Relaxed structures: Pnma TaVO5(100) on R-3m MgAl2Se4(0001)

2 cells of TaVO5(100) on 6 of MgAl2Se4(0001), with [001] along [10-10]; the film is strained by +4.9% and −3.5% in the plane and −0.3% along its normal. The learned potential PET-MAD placed the film on the substrate, for up to three pairs of terminations. DFT then relaxed up to 6 Å on each side of the interface, with the rest of the substrate held and the rest of the film rigid, and the same atoms of each slab alone.

The interface (24 Al, 12 Mg, 80 O, 48 Se, 16 Ta and 16 V atoms), relaxed in r2SCAN+rVV10:
196
Lattice="0 6.7102 0 -11.6225 0 0 0 0 61.44" pbc="T T F"
Se -9.682 1.104 6.578
Se -5.808 1.104 6.578
Se -1.934 1.104 6.578
Se -11.619 4.459 6.578
Se -7.745 4.459 6.578
Se -3.871 4.459 6.578
Al -11.62 2.222 7.638
Al -7.746 2.222 7.638
Al -3.872 2.222 7.638
Al -9.683 5.577 7.638
Al -5.809 5.577 7.638
Al -1.934 5.577 7.638
Se -7.747 2.236 9.921
Se -3.873 2.236 9.921
Se 0.001 2.236 9.921
Se -9.685 5.591 9.921
Se -5.81 5.591 9.921
Se -1.936 5.591 9.921
Mg -9.685 1.118 11.355
Mg -5.811 1.118 11.355
Mg -1.937 1.118 11.355
Mg -7.748 4.473 11.355
Mg -3.874 4.473 11.355
Mg 0 4.473 11.355
Se -7.748 0 12.788
Se -3.874 0 12.788
Se 0 0 12.788
Se -9.685 3.355 12.788
Se -5.811 3.355 12.788
Se -1.937 3.355 12.788
Al -7.748 0 15.072
Al -3.874 0 15.072
Al 0 0 15.072
Al -9.685 3.355 15.072
Al -5.811 3.355 15.072
Al -1.937 3.355 15.072
Se -9.685 1.118 16.125
Se -5.811 1.118 16.125
Se -1.937 1.118 16.125
Se -7.748 4.473 16.125
Se -3.874 4.473 16.125
Se 0 4.473 16.125
Se -7.748 0 19.443
Se -3.874 0 19.443
Se 0 0 19.443
Se -9.685 3.355 19.443
Se -5.811 3.355 19.443
Se -1.937 3.355 19.443
Al -9.685 1.118 20.495
Al -5.811 1.118 20.495
Al -1.937 1.118 20.495
Al -7.748 4.473 20.495
Al -3.874 4.473 20.495
Al 0 4.473 20.495
Se -9.685 1.118 22.78
Se -5.811 1.118 22.78
Se -1.937 1.118 22.78
Se -7.748 4.473 22.78
Se -3.874 4.473 22.78
Se 0 4.473 22.78
Mg -7.748 0 24.212
Mg -3.874 0 24.212
Mg 0 0 24.212
Mg -9.685 3.355 24.212
Mg -5.811 3.355 24.212
Mg -1.937 3.355 24.212
Se -11.612 2.234 25.612
Se -7.756 2.234 25.612
Se -9.684 5.604 25.622
Se -5.818 5.591 25.575
Se -1.928 5.592 25.575
Se -3.871 2.231 25.93
Al -11.588 2.245 27.901
Al -7.766 2.244 27.902
Al -5.836 5.547 27.855
Al -9.678 5.641 27.91
Al -1.897 5.551 27.855
Al -3.865 2.18 28.401
Se -7.718 0.011 28.933
Se -0.014 0.013 28.935
Se -9.677 3.413 28.898
Se -3.867 6.443 28.937
Se -5.97 3.413 28.984
Se -1.761 3.416 28.981
O -3.859 2.092 30.43
O -9.667 1.274 30.973
V -3.855 2.334 32.051
V -9.666 2.302 32.171
O -11.217 3.213 32.182
O -8.115 3.214 32.181
O -5.343 3.171 32.413
O -2.366 3.173 32.409
O -3.853 0.843 32.938
Ta -6.824 4.115 33.307
Ta -0.886 4.115 33.306
O -9.665 1.302 33.599
O -11.099 5.423 33.655
O -8.232 5.423 33.656
O -5.37 5.355 33.796
O -2.339 5.354 33.797
Ta -9.666 6.316 34.541
Ta -3.855 6.304 34.462
O -6.974 3.104 34.821
O -0.736 3.104 34.82
O -5.268 0.9 35.323
O -2.441 0.9 35.325
O -11.267 0.606 35.523
O -8.064 0.606 35.524
V -6.741 1.583 35.745
V -0.967 1.584 35.745
O -9.666 5.329 36.215
O -3.855 5.435 36.236
O -6.758 2.105 37.364
O -0.947 2.105 37.364
V -9.661 5.09 37.952
V -3.85 5.09 37.952
O -11.073 4.237 38.34
O -5.262 4.237 38.34
O -8.239 4.255 38.335
O -2.428 4.255 38.335
O -9.666 6.549 38.84
O -3.855 6.549 38.84
Ta -6.757 3.009 39.085
Ta -0.946 3.009 39.085
O -11.124 1.974 39.783
O -8.216 1.984 39.772
O -5.312 1.974 39.783
O -2.405 1.984 39.772
Ta -9.663 0.949 40.468
Ta -3.851 0.949 40.468
O -6.761 4.123 40.712
O -0.95 4.123 40.712
O -11.144 6.416 41.218
O -8.175 6.428 41.217
O -5.333 6.416 41.218
O -2.363 6.428 41.217
V -6.757 5.581 41.601
V -0.946 5.581 41.601
O -9.664 1.855 42.189
O -3.853 1.855 42.189
O -6.76 5.211 43.291
O -0.949 5.211 43.291
V -9.664 2.225 43.879
V -3.852 2.225 43.879
O -11.085 3.068 44.261
O -8.243 3.065 44.262
O -5.273 3.068 44.261
O -2.431 3.065 44.262
O -9.664 0.768 44.769
O -3.852 0.768 44.769
Ta -6.757 4.304 45.012
Ta -0.946 4.304 45.012
O -11.114 5.334 45.702
O -8.216 5.33 45.702
O -5.303 5.334 45.702
O -2.405 5.33 45.702
Ta -9.662 6.364 46.395
Ta -3.851 6.364 46.395
O -6.76 3.193 46.639
O -0.948 3.193 46.639
O -11.147 0.897 47.143
O -8.172 0.886 47.143
O -5.335 0.897 47.143
O -2.36 0.886 47.143
V -6.756 1.734 47.528
V -0.945 1.734 47.528
O -9.666 5.46 48.117
O -3.855 5.46 48.117
O -6.763 1.988 49.248
O -0.951 1.988 49.248
V -9.664 4.893 49.719
V -3.853 4.893 49.719
O -11.074 4.064 50.012
O -8.255 4.068 50.014
O -5.262 4.064 50.012
O -2.444 4.068 50.014
O -9.661 6.37 50.717
O -3.85 6.37 50.717
Ta -6.757 2.911 51.005
Ta -0.946 2.911 51.005
O -11.085 1.994 51.754
O -8.242 1.999 51.761
O -5.273 1.994 51.754
O -2.431 1.999 51.761
Ta -9.661 0.705 52.213
Ta -3.85 0.705 52.213
O -6.753 4.394 52.237
O -0.942 4.394 52.237
O -11.04 6.6 53.288
O -8.287 6.59 53.284
O -5.229 6.6 53.288
O -2.475 6.59 53.284
V -6.755 5.669 53.454
V -0.944 5.669 53.454
O -6.753 5.002 54.878
O -0.941 5.002 54.878

The strained slab of Pnma TaVO5(100) alone (80 O, 16 Ta and 16 V atoms), relaxed in r2SCAN+rVV10:
112
Lattice="0 6.7102 0 -11.6225 0 0 0 0 38.4" pbc="T T F"
O -9.658 1.635 7.043
O -3.847 1.635 7.043
V -9.659 2.282 8.472
V -3.848 2.282 8.472
O -11.18 3.195 8.667
O -8.139 3.198 8.666
O -5.369 3.195 8.667
O -2.328 3.198 8.666
O -9.658 0.982 9.668
O -3.846 0.982 9.668
Ta -6.754 4.041 9.717
Ta -0.942 4.041 9.717
O -11.14 5.318 10.195
O -8.179 5.318 10.197
O -5.328 5.318 10.195
O -2.368 5.318 10.197
Ta -9.659 6.248 10.929
Ta -3.848 6.248 10.929
O -6.755 3.004 11.224
O -0.944 3.004 11.224
O -11.156 0.693 11.91
O -8.165 0.693 11.912
O -5.345 0.693 11.91
O -2.354 0.693 11.912
V -6.755 1.521 12.213
V -0.943 1.521 12.213
O -9.662 5.332 12.703
O -3.85 5.332 12.703
O -6.754 2.074 13.823
O -0.943 2.074 13.823
V -9.657 5.059 14.412
V -3.846 5.059 14.412
O -11.069 4.206 14.8
O -8.234 4.224 14.794
O -5.258 4.206 14.8
O -2.423 4.224 14.794
O -9.662 6.518 15.3
O -3.85 6.518 15.3
Ta -6.752 2.978 15.545
Ta -0.941 2.978 15.545
O -11.119 1.943 16.243
O -5.308 1.943 16.243
O -8.212 1.954 16.231
O -2.401 1.954 16.231
Ta -9.658 0.918 16.928
Ta -3.847 0.918 16.928
O -6.756 4.092 17.172
O -0.945 4.092 17.172
O -11.139 6.385 17.677
O -8.17 6.397 17.676
O -5.328 6.385 17.677
O -2.359 6.397 17.676
V -6.752 5.55 18.061
V -0.941 5.55 18.061
O -9.66 1.824 18.649
O -3.849 1.824 18.649
O -6.756 5.18 19.751
O -0.944 5.18 19.751
V -9.659 2.194 20.339
V -3.848 2.194 20.339
O -11.08 3.037 20.721
O -8.238 3.034 20.721
O -5.269 3.037 20.721
O -2.427 3.034 20.721
O -9.659 0.737 21.228
O -3.848 0.737 21.228
Ta -6.752 4.273 21.472
Ta -0.941 4.273 21.472
O -11.109 5.303 22.161
O -8.211 5.299 22.161
O -5.298 5.303 22.161
O -2.4 5.299 22.161
Ta -9.658 6.333 22.854
Ta -3.846 6.333 22.854
O -6.755 3.162 23.099
O -0.944 3.162 23.099
O -11.142 0.866 23.602
O -8.167 0.855 23.603
O -5.331 0.866 23.602
O -2.356 0.855 23.603
V -6.752 1.704 23.988
V -0.941 1.704 23.988
O -9.662 5.43 24.576
O -3.85 5.43 24.576
O -6.758 1.957 25.707
O -0.947 1.957 25.707
V -9.66 4.862 26.178
V -3.848 4.862 26.178
O -11.069 4.033 26.471
O -8.251 4.037 26.474
O -5.258 4.033 26.471
O -2.439 4.037 26.474
O -9.657 6.339 27.176
O -3.845 6.339 27.176
Ta -6.752 2.88 27.465
Ta -0.941 2.88 27.465
O -11.08 1.963 28.213
O -8.238 1.968 28.221
O -5.269 1.963 28.213
O -2.426 1.968 28.221
Ta -9.657 0.674 28.672
Ta -3.846 0.674 28.672
O -6.749 4.363 28.697
O -0.938 4.363 28.697
O -11.036 6.57 29.748
O -8.282 6.559 29.744
O -5.224 6.57 29.748
O -2.471 6.559 29.744
V -6.751 5.638 29.914
V -0.94 5.638 29.914
O -6.748 4.972 31.338
O -0.937 4.972 31.338
